Relaxed point defects in CdGa2SnAs4 (I-42m)

Each is one defect in a periodic cell, named by the atoms that it adds and removes. Nearby atoms may have rearranged, and its site needn't be the most stable one. Unless it was free, the lattice is the bulk crystal's, which may come from another functional.

One As vacancy (As23Cd6Ga12Sn6, charge -3), loosely relaxed in r2SCAN+rVV10:
47
Lattice="2.9262 -8.7786 -5.8661 2.9262 8.7786 -5.8661 8.7786 -2.9262 5.8661" pbc="T T T"
Ga 8.326 0.022 -9.112
Ga 5.844 -2.912 -8.784
As 4.516 1.496 -7.555
As 4.362 -4.348 -7.477
As 7.326 -1.531 -7.382
Sn 5.808 -0.043 -5.894
Cd 3.025 2.897 -5.903
Cd 8.708 -3.091 -5.804
Sn 5.272 -6.124 -5.73
Cd 3.562 -8.541 -5.418
As 7.083 -4.571 -4.364
As 13.292 -4.268 -4.334
As 4.345 -1.488 -4.292
As 10.21 -1.507 -4.313
As 7.307 1.455 -4.326
As 4.437 4.431 -4.297
Ga 3.353 -5.988 -3.263
Ga 8.659 -5.862 -2.973
Ga 8.781 0.006 -2.961
Ga 5.861 -2.959 -2.944
Ga 11.748 -2.904 -2.935
Ga 2.969 0.024 -2.895
Ga 5.851 2.914 -2.926
As 7.181 -7.417 -1.744
As 4.385 -4.373 -1.586
As 10.176 -4.366 -1.64
As 7.285 -1.419 -1.591
As 10.285 1.464 -1.594
As 7.366 4.373 -1.57
As 1.49 -1.418 -1.509
As 4.274 1.609 -1.528
As 10.425 -10.294 -1.39
Sn 8.721 -8.771 -0.068
Cd 5.911 -5.857 -0.059
Cd 11.59 -5.877 -0.023
Sn 3.05 -2.882 0.026
Sn 8.774 -2.878 -0.018
Cd 5.744 0.062 -0.033
Sn 8.867 2.953 0.013
As 7.307 1.499 1.548
As 10.203 -7.402 1.6
As 7.342 -4.373 1.577
As 10.256 -1.438 1.58
As 4.421 -1.416 1.707
Ga 8.848 -5.821 2.928
Ga 5.947 -2.88 3.02
Ga 8.756 0.032 2.952

One As vacancy (As23Cd6Ga12Sn6, charge +1), relaxed in r2SCAN+rVV10:
47
Lattice="2.9262 -8.7786 -5.8661 2.9262 8.7786 -5.8661 8.7786 -2.9262 5.8661" pbc="T T T"
Ga 5.826 -2.949 -8.835
Ga 9.079 -0.377 -8.512
Ga 5.509 3.211 -8.526
As 4.415 -4.444 -7.471
As 4.372 1.399 -7.453
As 7.276 -1.513 -7.412
Cd 2.928 2.943 -5.857
Cd 8.75 2.893 -5.853
Cd 3.288 -8.433 -5.753
Sn 5.44 -6.241 -5.809
Cd 8.666 -3.096 -5.792
Sn 11.694 -0.056 -5.841
Sn 5.884 0.023 -5.829
As 7.076 -4.63 -4.368
As 4.367 -1.488 -4.359
As 13.333 -4.239 -4.342
As 10.176 -1.504 -4.304
As 4.417 4.411 -4.291
As 7.297 1.487 -4.231
Ga 8.737 -5.88 -3.041
Ga 5.844 -2.966 -3.038
Ga 11.682 -2.963 -3.004
Ga 2.987 0.006 -2.97
Ga 8.775 0.001 -2.927
Ga 5.835 2.967 -2.882
As 10.192 -4.418 -1.661
As 7.335 -7.336 -1.57
As 4.391 -4.372 -1.573
As 7.294 -1.506 -1.641
As 1.502 -1.389 -1.552
As 4.319 1.52 -1.577
As 10.268 1.485 -1.598
As 7.348 4.43 -1.571
As 10.329 -10.215 -1.539
Cd 11.72 -5.86 -0.132
Sn 8.8 -2.911 -0.059
Cd 5.903 0.094 -0.127
Sn 2.936 -2.89 0.017
Sn 8.883 3.019 -0.025
As 10.193 -7.233 1.527
As 7.331 -4.373 1.528
As 4.529 -1.461 1.517
As 7.372 1.522 1.495
As 10.24 -1.475 1.561
Ga 8.776 0.053 2.881
Ga 8.767 -5.766 2.953
Ga 5.946 -2.93 2.962

One As vacancy (As23Cd6Ga12Sn6, charge -1), relaxed in r2SCAN+rVV10:
47
Lattice="2.9262 -8.7786 -5.8661 2.9262 8.7786 -5.8661 8.7786 -2.9262 5.8661" pbc="T T T"
Ga 5.839 -2.842 -8.862
Ga 8.515 0.008 -8.905
Ga 5.784 2.757 -8.796
As 4.424 -4.358 -7.577
As 7.294 -1.515 -7.385
As 4.308 1.402 -7.381
Sn 5.54 -6.111 -5.998
Sn 11.66 -0.024 -5.894
Cd 8.714 -3.063 -5.81
Sn 5.82 -0.05 -5.833
Cd 2.908 2.978 -5.798
Cd 3.583 -8.157 -5.253
As 7.11 -4.597 -4.405
As 13.335 -4.174 -4.397
As 4.33 -1.535 -4.31
As 10.204 -1.505 -4.292
As 7.331 1.451 -4.32
As 4.438 4.45 -4.297
Ga 8.691 -5.885 -3.02
Ga 5.834 -3.021 -3.015
Ga 11.702 -2.983 -2.963
Ga 5.898 2.954 -2.976
Ga 2.952 -0.015 -2.924
Ga 8.757 -0.024 -2.942
As 7.259 -7.395 -1.691
As 4.357 -4.471 -1.651
As 4.406 1.519 -1.654
As 10.183 -4.453 -1.64
As 7.273 -1.521 -1.616
As 10.254 1.475 -1.588
As 7.354 4.418 -1.589
As 10.423 -10.27 -1.398
As 1.457 -1.31 -1.407
Cd 5.903 -5.872 -0.053
Cd 11.684 -5.94 -0.088
Cd 5.839 0.038 -0.066
Sn 2.991 -2.913 -0.028
Sn 8.789 -2.937 -0.037
Sn 8.876 3.017 -0.004
As 7.343 1.509 1.515
As 10.24 -7.354 1.599
As 7.337 -4.391 1.583
As 10.221 -1.483 1.586
As 4.409 -1.413 1.602
Ga 8.745 0.028 2.926
Ga 8.839 -5.782 3.027
Ga 5.951 -2.87 3.011

One As vacancy (As23Cd6Ga12Sn6, charge -2, atomic moments summing to 0.6 μB), loosely relaxed in r2SCAN+rVV10:
47
Lattice="2.9262 -8.7786 -5.8661 2.9262 8.7786 -5.8661 8.7786 -2.9262 5.8661" pbc="T T T"
Ga 8.541 -0.055 -8.993
Ga 5.802 2.681 -8.963
Ga 5.842 -2.834 -8.844
As 4.42 -4.356 -7.563
As 7.312 -1.516 -7.375
As 4.303 1.434 -7.382
Sn 5.559 -6.109 -5.99
Sn 5.811 -0.037 -5.856
Sn 11.655 -0.013 -5.907
Cd 8.712 -3.06 -5.8
Cd 2.908 2.973 -5.793
Cd 3.657 -8.074 -5.017
As 7.121 -4.591 -4.393
As 13.347 -4.164 -4.391
As 4.333 -1.524 -4.309
As 10.209 -1.5 -4.292
As 7.335 1.451 -4.33
As 4.439 4.46 -4.296
Ga 8.682 -5.897 -3.002
Ga 5.817 -3.03 -3.002
Ga 11.713 -2.97 -2.951
Ga 5.909 2.96 -2.983
Ga 2.935 -0.027 -2.909
Ga 8.767 -0.016 -2.942
As 7.232 -7.424 -1.716
As 4.308 -4.494 -1.698
As 4.415 1.522 -1.666
As 10.183 -4.448 -1.642
As 7.275 -1.515 -1.622
As 10.256 1.49 -1.581
As 7.36 4.421 -1.583
As 10.432 -10.29 -1.373
As 1.422 -1.287 -1.38
Cd 5.878 -5.864 -0.093
Cd 11.664 -5.944 -0.065
Sn 2.991 -2.92 -0.059
Cd 5.839 0.04 -0.063
Sn 8.788 -2.934 -0.036
Sn 8.875 3.022 0.012
As 7.342 1.506 1.529
As 10.181 -7.328 1.599
As 7.324 -4.397 1.561
As 4.451 -1.472 1.585
As 10.217 -1.48 1.596
Ga 8.832 -5.758 3.007
Ga 5.971 -2.871 3.003
Ga 8.736 0.013 2.952

One Cd vacancy (As24Cd5Ga12Sn6, charge -2), relaxed in r2SCAN+rVV10:
47
Lattice="2.9262 -8.7786 -5.8661 2.9262 8.7786 -5.8661 8.7786 -2.9262 5.8661" pbc="T T T"
Ga 5.805 -2.86 -8.857
As 4.398 -4.398 -7.48
As 4.387 1.462 -7.452
As 7.31 -1.454 -7.449
Sn 5.763 -5.925 -5.856
Cd 8.771 -2.945 -5.871
Sn 5.833 -0.008 -5.868
Cd 2.933 2.938 -5.858
As 4.181 -7.52 -4.495
As 13.361 -4.197 -4.457
As 7.278 -4.436 -4.31
As 4.364 -1.475 -4.274
As 10.25 -1.471 -4.285
As 7.31 1.457 -4.288
As 4.405 4.419 -4.285
Ga 5.783 -8.73 -3.025
Ga 2.972 -5.928 -3.018
Ga 11.776 -2.974 -3.001
Ga 8.773 -5.862 -2.938
Ga 5.854 -2.944 -2.947
Ga 2.864 -0.055 -2.873
Ga 8.797 0.008 -2.929
Ga 5.855 2.939 -2.929
As 7.312 -7.347 -1.601
As 4.372 -4.399 -1.601
As 10.258 -4.389 -1.602
As 7.32 -1.468 -1.58
As 4.372 1.472 -1.587
As 10.245 1.495 -1.57
As 7.351 4.377 -1.57
As 10.422 -10.404 -1.381
As 1.318 -1.299 -1.389
Sn 8.815 -8.836 -0.044
Cd 11.696 -5.898 -0.006
Cd 5.872 -5.845 -0.004
Sn 2.903 -2.879 -0.044
Sn 8.798 -2.93 -0.007
Cd 5.846 0.019 0.009
Sn 8.853 2.989 0.061
As 10.218 -7.337 1.598
As 7.337 -4.386 1.594
As 4.399 -1.476 1.603
As 10.241 -1.466 1.593
As 7.344 1.472 1.589
Ga 8.857 -5.79 2.994
Ga 5.931 -2.868 3.002
Ga 8.724 -0.061 2.995

One Ga vacancy (As24Cd6Ga11Sn6, charge -3), relaxed in r2SCAN+rVV10:
47
Lattice="2.9262 -8.7786 -5.8661 2.9262 8.7786 -5.8661 8.7786 -2.9262 5.8661" pbc="T T T"
Ga 5.863 -2.927 -8.8
As 4.556 1.54 -7.624
As 7.312 -1.439 -7.45
As 4.415 -4.404 -7.399
Cd 3.008 2.816 -5.973
Cd 8.771 -2.924 -5.878
Sn 5.737 0.007 -5.924
Sn 5.841 -5.962 -5.826
Cd 3.028 -8.687 -5.744
As 7.318 1.438 -4.363
As 7.306 -4.396 -4.299
As 13.156 -4.378 -4.274
As 4.404 -1.513 -4.272
As 10.258 -1.465 -4.309
As 4.392 4.398 -4.342
As 4.327 -7.14 -4.112
Ga 5.807 -8.731 -3.034
Ga 8.798 0.014 -2.968
Ga 5.877 2.922 -3.006
Ga 8.748 -5.85 -2.914
Ga 2.931 -0.046 -2.933
Ga 5.816 -3.001 -2.839
Ga 11.732 -2.875 -2.841
As 4.187 -4.478 -1.771
As 7.282 -7.33 -1.583
As 10.245 -4.411 -1.555
As 7.344 -1.465 -1.596
As 4.416 1.471 -1.619
As 10.268 1.479 -1.591
As 7.33 4.372 -1.586
As 10.239 -10.206 -1.498
As 1.429 -1.451 -1.548
Cd 5.75 -5.744 -0.128
Sn 3.01 -2.945 -0.072
Sn 8.774 -2.934 0.009
Cd 5.851 -0.018 -0.006
Sn 8.8 2.911 0.001
Sn 8.801 -8.647 0.062
Cd 11.605 -5.957 0.108
As 7.262 -4.38 1.567
As 4.385 -1.47 1.603
As 10.258 -1.46 1.58
As 7.316 1.462 1.594
As 10.308 -7.465 1.784
Ga 8.819 -5.858 2.831
Ga 5.874 -2.887 2.964
Ga 8.791 -0.004 2.967

One Ga vacancy (As24Cd6Ga11Sn6, charge -2, atomic moments summing to 0.6 μB), relaxed in r2SCAN+rVV10:
47
Lattice="2.9262 -8.7786 -5.8661 2.9262 8.7786 -5.8661 8.7786 -2.9262 5.8661" pbc="T T T"
Ga 5.861 -2.928 -8.795
As 4.578 1.552 -7.653
As 4.408 -4.4 -7.403
As 7.299 -1.447 -7.428
Cd 3.015 2.823 -5.976
Cd 8.775 -2.934 -5.867
Sn 5.734 0.027 -5.917
Cd 2.963 -8.746 -5.795
Sn 5.841 -5.926 -5.819
As 7.31 1.454 -4.359
As 7.304 -4.388 -4.278
As 13.144 -4.389 -4.263
As 4.406 -1.497 -4.268
As 10.257 -1.465 -4.306
As 4.386 4.388 -4.333
As 4.338 -7.255 -4.18
Ga 5.825 -8.766 -2.967
Ga 8.798 0.019 -2.98
Ga 5.873 2.923 -2.993
Ga 8.753 -5.852 -2.913
Ga 2.939 -0.023 -2.938
Ga 5.823 -2.978 -2.835
Ga 11.732 -2.865 -2.838
As 4.173 -4.47 -1.809
As 7.291 -7.323 -1.565
As 10.244 -4.405 -1.557
As 1.468 -1.467 -1.557
As 7.349 -1.453 -1.593
As 4.407 1.477 -1.6
As 10.262 1.473 -1.588
As 7.327 4.373 -1.585
As 10.23 -10.207 -1.52
Cd 5.74 -5.741 -0.13
Sn 3.015 -2.969 -0.041
Sn 8.775 -2.93 0.007
Cd 5.859 -0.008 -0.007
Sn 8.794 2.909 0.004
Sn 8.808 -8.662 0.073
Cd 11.628 -5.926 0.089
As 7.258 -4.382 1.558
As 4.391 -1.462 1.598
As 10.265 -1.459 1.573
As 7.316 1.46 1.599
As 10.319 -7.418 1.764
Ga 8.797 -5.854 2.866
Ga 5.869 -2.896 2.964
Ga 8.797 -0.004 2.958

One Sn vacancy (As24Cd6Ga12Sn5, charge -4), loosely relaxed in r2SCAN+rVV10:
47
Lattice="2.9262 -8.7786 -5.8661 2.9262 8.7786 -5.8661 8.7786 -2.9262 5.8661" pbc="T T T"
Cd 5.852 -0.004 -11.678
Ga 6.005 -2.856 -8.706
Ga 8.706 -0.121 -8.727
Ga 5.729 2.849 -8.708
As 4.404 -4.35 -7.423
As 7.083 -1.201 -7.266
As 4.646 1.209 -7.265
Cd 8.676 -2.81 -6.01
Cd 3.037 2.8 -6.004
Sn 5.853 -5.863 -5.865
Sn 5.843 5.795 -5.868
Cd 3.057 -2.785 -5.729
Cd 8.634 2.782 -5.737
As 7.018 1.166 -4.502
As 4.649 -1.203 -4.423
As 7.312 -4.355 -4.302
As 10.211 -1.456 -4.299
As 4.376 4.343 -4.28
As 4.404 -7.301 -4.247
As 13.164 -4.398 -4.215
Ga 8.684 0.117 -3.059
Ga 5.973 2.83 -3.052
Ga 5.718 -2.879 -3.01
Ga 2.999 -0.114 -3.007
Ga 8.769 -5.82 -2.925
Ga 11.776 -2.771 -2.853
Ga 11.702 2.91 -2.929
Ga 8.783 5.836 -2.934
As 10.252 -10.222 -1.573
As 7.287 -7.31 -1.592
As 4.382 -4.433 -1.578
As 10.28 -4.375 -1.571
As 1.465 -1.468 -1.566
As 7.32 -1.487 -1.632
As 10.227 1.44 -1.576
As 4.374 1.482 -1.613
As 7.309 4.375 -1.575
Cd 5.849 -0.011 -0.055
Sn 8.755 -8.752 0
Sn 8.768 -2.921 -0.023
Sn 8.813 2.954 0.013
As 10.266 -7.297 1.565
As 7.298 -4.418 1.554
As 4.385 -1.48 1.571
As 10.267 -1.484 1.574
As 7.313 1.465 1.567
Ga 8.825 0.014 2.929

One Sn vacancy (As24Cd6Ga12Sn5, charge -2, atomic moments summing to 1.1 μB), loosely relaxed in r2SCAN+rVV10:
47
Lattice="2.9262 -8.7786 -5.8661 2.9262 8.7786 -5.8661 8.7786 -2.9262 5.8661" pbc="T T T"
Ga 5.928 -2.855 -8.79
Ga 8.71 -0.052 -8.794
Ga 5.785 2.867 -8.782
As 4.419 -4.326 -7.43
As 7.043 -1.173 -7.384
As 4.674 1.184 -7.374
Cd 8.649 -2.757 -5.962
Cd 3.036 2.74 -5.952
Sn 5.866 -5.803 -5.851
Sn 5.83 5.793 -5.879
Cd 3.123 -2.726 -5.763
Cd 8.576 2.722 -5.796
As 6.98 1.12 -4.363
As 4.407 -7.282 -4.307
As 13.155 -4.394 -4.305
As 7.334 -4.328 -4.279
As 10.249 -1.425 -4.31
As 4.738 -1.133 -4.332
As 4.367 4.334 -4.296
Ga 3.016 -0.055 -2.953
Ga 8.697 0.028 -2.978
Ga 5.883 2.833 -2.978
Ga 8.787 -5.815 -2.916
Ga 5.807 -2.863 -2.939
Ga 11.766 -2.841 -2.918
Ga 11.703 2.891 -2.943
Ga 8.756 5.823 -2.935
As 10.244 -10.235 -1.596
As 7.286 -7.312 -1.598
As 4.38 -4.422 -1.592
As 10.289 -4.365 -1.555
As 1.478 -1.484 -1.6
As 10.248 1.402 -1.578
As 7.257 4.386 -1.576
As 7.337 -1.492 -1.536
As 4.365 1.488 -1.54
Sn 8.795 -8.73 -0.026
Sn 8.757 -2.977 0.029
Cd 0.022 0.002 -0.006
Cd 5.84 -0.009 0.005
Sn 8.782 2.926 -0.012
As 10.308 -7.259 1.545
As 7.235 -4.484 1.563
As 4.356 -1.497 1.576
As 10.25 -1.509 1.602
As 7.317 1.466 1.588
Ga 8.82 0.023 2.946

One Sn vacancy (As24Cd6Ga12Sn5, charge -3, atomic moments summing to 0.5 μB), relaxed in r2SCAN+rVV10:
47
Lattice="2.9262 -8.7786 -5.8661 2.9262 8.7786 -5.8661 8.7786 -2.9262 5.8661" pbc="T T T"
Cd 5.858 0.002 -11.715
Ga 5.914 -2.863 -8.756
Ga 8.71 -0.045 -8.779
Ga 5.786 2.855 -8.74
As 4.383 -4.342 -7.421
As 7.041 -1.171 -7.364
As 4.682 1.156 -7.341
Sn 5.874 -5.839 -5.892
Cd 8.638 -2.762 -5.931
Cd 3.068 2.762 -5.933
Sn 5.84 5.799 -5.869
Cd 3.06 -2.789 -5.693
Cd 8.642 2.783 -5.716
As 4.665 -1.205 -4.414
As 7.043 1.19 -4.443
As 4.408 -7.28 -4.299
As 7.297 -4.35 -4.288
As 13.151 -4.4 -4.282
As 10.234 -1.434 -4.284
As 4.387 4.353 -4.265
Ga 5.712 -2.878 -2.993
Ga 3.015 -0.122 -2.998
Ga 8.698 0.108 -3.021
Ga 5.968 2.845 -3.017
Ga 8.776 -5.819 -2.928
Ga 11.759 -2.855 -2.892
Ga 11.704 2.907 -2.92
Ga 8.778 5.838 -2.929
As 10.255 -10.22 -1.589
As 7.284 -7.295 -1.585
As 4.392 -4.438 -1.559
As 10.28 -4.398 -1.552
As 1.473 -1.473 -1.572
As 7.317 -1.491 -1.617
As 10.263 1.412 -1.553
As 4.381 1.479 -1.611
As 7.272 4.418 -1.557
Sn 8.769 -8.75 -0.015
Sn 8.763 -2.93 -0.019
Cd 5.842 -0.019 -0.045
Sn 8.784 2.934 -0.007
As 10.263 -7.311 1.582
As 7.298 -4.421 1.568
As 4.37 -1.482 1.582
As 10.269 -1.512 1.586
As 7.306 1.46 1.567
Ga 8.829 0.018 2.917

One Sn vacancy (As24Cd6Ga12Sn5, charge -1, atomic moments summing to 0.5 μB), loosely relaxed in r2SCAN+rVV10:
47
Lattice="2.9262 -8.7786 -5.8661 2.9262 8.7786 -5.8661 8.7786 -2.9262 5.8661" pbc="T T T"
Ga 5.835 -2.827 -8.83
Ga 8.688 0.038 -8.826
Ga 5.86 2.822 -8.793
As 6.871 -0.992 -7.452
As 4.393 -4.304 -7.439
As 4.862 0.988 -7.401
Sn 5.893 -5.76 -5.899
Cd 8.604 -2.683 -5.898
Cd 3.058 2.724 -5.874
Sn 5.826 5.795 -5.883
Cd 8.585 2.723 -5.772
Cd 3.117 -2.742 -5.713
As 4.43 -7.253 -4.389
As 13.139 -4.401 -4.397
As 7.314 -4.308 -4.27
As 10.288 -1.417 -4.281
As 4.749 -1.133 -4.322
As 7.005 1.126 -4.327
As 4.38 4.357 -4.267
Ga 5.894 2.839 -2.955
Ga 8.797 -5.804 -2.927
Ga 5.793 -2.859 -2.918
Ga 11.797 -2.926 -2.94
Ga 3.028 -0.064 -2.947
Ga 8.712 0.012 -2.945
Ga 11.71 2.872 -2.942
Ga 8.746 5.83 -2.932
As 10.245 -10.225 -1.62
As 7.285 -7.288 -1.592
As 4.388 -4.436 -1.572
As 1.484 -1.496 -1.613
As 10.274 1.379 -1.565
As 7.221 4.427 -1.565
As 10.298 -4.387 -1.539
As 7.327 -1.497 -1.516
As 4.372 1.485 -1.547
Cd 0.031 0.013 -0.055
Sn 8.806 -8.729 -0.039
Sn 8.749 -2.994 0.029
Cd 5.811 -0.024 0.023
Sn 8.739 2.899 -0.037
As 10.317 -7.311 1.581
As 7.234 -4.492 1.581
As 4.312 -1.493 1.605
As 10.253 -1.544 1.604
As 7.3 1.456 1.583
Ga 8.825 0.029 2.923

One interstitial As atom (As25Cd6Ga12Sn6, charge +1), relaxed in r2SCAN+rVV10:
49
Lattice="2.9262 -8.7786 -5.8661 2.9262 8.7786 -5.8661 8.7786 -2.9262 5.8661" pbc="T T T"
Ga 5.862 2.892 -8.777
Ga 6.052 -2.847 -8.533
As 4.447 -4.438 -7.388
As 4.37 1.579 -7.312
As 7.51 -1.43 -7.229
Cd 3.025 -2.909 -5.884
Sn 5.836 0.008 -5.864
Cd 8.759 2.928 -5.857
Sn 5.812 -5.922 -5.772
Sn 11.704 -0.074 -5.842
Cd 8.826 -3.142 -5.73
As 10.271 -1.582 -4.297
As 4.393 -1.433 -4.254
As 7.26 1.477 -4.314
As 4.348 4.53 -4.322
As 4.331 -7.435 -4.243
As 7.262 -4.456 -4.173
As 10.189 -7.363 -3.904
As 13.198 -4.347 -3.853
Ga 8.732 -0.097 -3.134
Ga 5.708 2.918 -3.069
Ga 5.893 -8.795 -2.91
Ga 5.85 -2.878 -2.895
Ga 2.929 0.036 -2.911
Ga 8.723 -5.795 -2.719
Ga 11.663 -2.809 -2.715
As 10.394 1.349 -2.051
As 7.149 4.509 -1.839
As 4.407 -4.391 -1.59
As 1.468 -1.482 -1.614
As 7.34 -1.399 -1.577
As 7.304 -7.364 -1.492
As 4.385 1.506 -1.55
As 10.183 -10.464 -1.428
As 10.234 -4.337 -1.444
Sn 8.789 2.885 -0.874
Sn 2.98 -2.892 -0.041
Sn 8.779 -2.831 0.037
Cd 6.003 0.184 -0.001
Cd 11.541 0.19 0.024
Cd 11.647 5.586 0.109
As 9.485 2.229 1.431
As 10.357 -7.39 1.474
As 7.34 -4.367 1.52
As 4.444 -1.354 1.495
As 10.224 -1.405 1.65
Ga 8.948 -5.823 2.701
Ga 5.862 -2.869 2.797
Ga 8.711 -0.195 3.194

One interstitial As atom (As25Cd6Ga12Sn6, charge +3), relaxed in r2SCAN+rVV10:
49
Lattice="2.9262 -8.7786 -5.8661 2.9262 8.7786 -5.8661 8.7786 -2.9262 5.8661" pbc="T T T"
Ga 5.864 -2.94 -8.807
Ga 8.592 -0.001 -8.806
Ga 5.834 2.917 -8.791
As 4.435 -4.354 -7.397
As 7.269 -1.488 -7.418
As 4.396 1.47 -7.444
Sn 5.75 5.746 -6.022
Sn 5.886 -5.841 -5.871
Cd 2.936 -2.918 -5.857
Cd 8.783 -2.906 -5.87
Sn 5.817 -0.007 -5.873
Cd 2.939 2.923 -5.863
Cd 8.661 3.008 -5.771
Cd 2.979 8.663 -5.751
Sn 11.703 0.009 -5.702
As 4.356 -7.25 -4.328
As 7.3 -4.344 -4.303
As 4.383 -1.46 -4.282
As 7.308 1.408 -4.295
As 4.408 4.387 -4.284
As 13.112 -4.431 -4.242
As 10.214 -1.495 -4.249
As 8.751 -8.791 -3.034
Ga 5.865 -2.883 -2.963
Ga 5.869 2.887 -2.981
Ga 8.803 -5.659 -2.92
Ga 11.709 -2.898 -2.909
Ga 2.953 0.002 -2.945
Ga 8.774 -0.003 -2.928
Ga 11.705 2.911 -2.943
Ga 8.776 5.692 -2.948
As 10.252 -10.256 -1.559
As 7.299 -7.291 -1.57
As 4.431 -4.396 -1.636
As 7.335 -1.474 -1.579
As 1.438 -1.429 -1.615
As 10.269 1.436 -1.6
As 4.38 1.488 -1.596
As 7.252 4.366 -1.587
As 10.282 -4.333 -1.52
Cd 5.851 0.008 -0.112
Sn 8.86 2.991 -0.136
Sn 8.787 -2.891 0.008
As 10.28 -7.283 1.617
As 7.369 -4.414 1.551
As 4.292 -1.548 1.587
As 10.285 -1.483 1.572
As 7.397 1.558 1.628
Ga 8.957 0.018 2.944

One interstitial As atom (As25Cd6Ga12Sn6, charge -1), loosely relaxed in r2SCAN+rVV10:
49
Lattice="2.9262 -8.7786 -5.8661 2.9262 8.7786 -5.8661 8.7786 -2.9262 5.8661" pbc="T T T"
Ga 5.881 -2.868 -8.835
Ga 8.946 -0.15 -8.578
Ga 5.713 3.096 -8.592
As 4.477 -4.337 -7.509
As 4.375 1.452 -7.35
As 7.337 -1.52 -7.346
Cd 2.956 -2.999 -5.868
Sn 5.818 -5.881 -5.809
Cd 8.771 -3.02 -5.766
Sn 5.875 -0.017 -5.823
Sn 11.792 -0.03 -5.802
Cd 2.919 2.963 -5.813
As 5.225 -8.293 -4.82
As 3.435 -6.45 -4.837
As 13.142 -4.353 -4.261
As 4.386 -1.477 -4.277
As 10.246 -1.464 -4.256
As 7.349 1.461 -4.285
As 4.425 4.456 -4.308
As 7.278 -4.466 -4.189
Ga 5.887 2.954 -2.984
Ga 11.604 2.982 -2.951
Ga 8.801 -5.882 -2.873
Ga 5.845 -2.925 -2.905
Ga 11.696 -2.9 -2.885
Ga 2.956 0.038 -2.936
Ga 8.786 0.008 -2.9
Ga 8.825 5.778 -2.931
As 1.464 -1.489 -1.68
As 10.222 -10.242 -1.649
As 7.305 -1.449 -1.553
As 4.42 1.554 -1.642
As 7.325 4.385 -1.562
As 7.392 -7.353 -1.488
As 10.255 -4.39 -1.529
As 4.382 -4.332 -1.501
As 10.23 1.492 -1.54
Cd 11.593 5.722 -0.116
Cd 5.852 -5.878 -0.037
Sn 8.779 -2.91 0.014
Sn 2.932 -2.815 0.02
Cd 5.784 0.037 -0.01
Sn 8.753 2.929 0.042
As 7.288 -4.395 1.541
As 4.515 -1.548 1.649
As 10.23 -1.453 1.599
As 7.297 1.449 1.599
As 10.139 -7.195 1.66
Ga 8.809 0.045 2.951

One interstitial As atom (As25Cd6Ga12Sn6, charge -3), relaxed in r2SCAN+rVV10:
49
Lattice="2.9262 -8.7786 -5.8661 2.9262 8.7786 -5.8661 8.7786 -2.9262 5.8661" pbc="T T T"
Cd 5.93 -0.24 -11.462
Ga 8.868 -0.047 -8.732
Ga 5.844 2.841 -8.674
Ga 6.044 -2.961 -8.514
As 4.565 -4.646 -7.317
As 7.487 -1.45 -7.22
As 4.251 1.737 -7.145
Cd 3.06 -3.092 -5.905
Sn 11.794 -0.11 -5.87
Sn 5.799 0.045 -5.936
Sn 5.86 5.852 -5.836
Sn 6.022 -5.98 -5.725
Cd 8.899 -3.099 -5.708
As 4.26 4.399 -4.361
As 4.405 -1.493 -4.32
As 7.323 1.372 -4.339
As 4.458 -7.371 -4.163
As 10.42 -1.605 -4.242
As 7.25 -4.334 -4.129
As 13.241 -4.547 -3.935
As 11.796 -7.014 -3.721
Ga 8.835 -0.119 -3.055
Ga 5.744 2.845 -3.108
Ga 8.866 -5.748 -2.989
Ga 2.945 -0.099 -2.958
Ga 11.734 2.826 -2.979
Ga 5.79 -2.872 -2.883
Ga 11.987 -2.863 -2.742
As 6.923 4.675 -2.085
As 9.97 1.636 -1.821
As 7.496 -7.358 -1.617
As 10.4 -4.44 -1.575
As 1.457 -1.527 -1.584
As 7.424 -1.525 -1.585
As 4.425 1.359 -1.631
As 4.411 -4.402 -1.522
As 10.218 -10.589 -1.43
Sn 8.976 3.843 -0.611
Cd 6.142 0.131 -0.06
Cd 5.926 -5.957 -0.039
Sn 8.882 -3.039 -0.041
Cd 10.794 0.737 0.433
As 7.018 2.405 0.785
As 4.47 -1.273 1.413
As 7.353 -4.428 1.523
As 10.322 -7.407 1.585
As 10.298 -1.605 1.586
Ga 5.797 -2.871 2.711
Ga 8.747 -0.394 3.096

One interstitial As atom (As25Cd6Ga12Sn6, charge -2, atomic moments summing to 0.6 μB), loosely relaxed in r2SCAN+rVV10:
49
Lattice="2.9262 -8.7786 -5.8661 2.9262 8.7786 -5.8661 8.7786 -2.9262 5.8661" pbc="T T T"
Cd 5.967 -0.191 -11.515
Ga 5.839 2.868 -8.7
Ga 5.996 -2.983 -8.58
As 4.586 -4.644 -7.295
As 7.394 -1.381 -7.319
As 4.24 1.722 -7.196
Cd 3.083 -3.091 -5.887
Sn 5.791 0.086 -5.907
Sn 5.871 5.833 -5.859
Cd 8.806 -2.928 -5.772
Sn 6.079 -5.96 -5.729
As 4.44 -1.498 -4.318
As 10.372 -1.528 -4.252
As 7.337 1.421 -4.33
As 4.309 4.394 -4.35
As 4.46 -7.329 -4.199
As 7.307 -4.307 -4.162
As 13.241 -4.483 -4.031
As 11.751 -7.094 -3.651
Ga 5.772 2.863 -3.074
Ga 8.862 -5.734 -2.97
Ga 2.98 -0.118 -2.959
Ga 8.82 -0.052 -3.021
Ga 5.926 -8.79 -2.901
Ga 5.83 -2.884 -2.901
Ga 11.913 -2.845 -2.795
As 6.985 4.674 -2.002
As 10.029 1.647 -1.744
As 7.495 -7.351 -1.638
As 10.425 -4.465 -1.575
As 1.483 -1.519 -1.586
As 7.46 -1.545 -1.594
As 4.439 1.363 -1.64
As 4.43 -4.399 -1.545
As 10.202 -10.576 -1.429
Sn 8.802 3.634 -0.44
Cd 5.942 -5.94 -0.061
Cd 6.057 -0.002 -0.117
Sn 8.862 -8.858 -0.01
Sn 8.904 -3.054 -0.045
Cd 10.808 0.706 0.514
As 6.942 2.218 0.844
As 4.442 -1.319 1.436
As 7.358 -4.424 1.519
As 10.306 -7.373 1.578
As 10.324 -1.647 1.59
Ga 5.817 -2.878 2.725
Ga 8.813 -5.909 2.892
Ga 8.849 -0.469 3.163
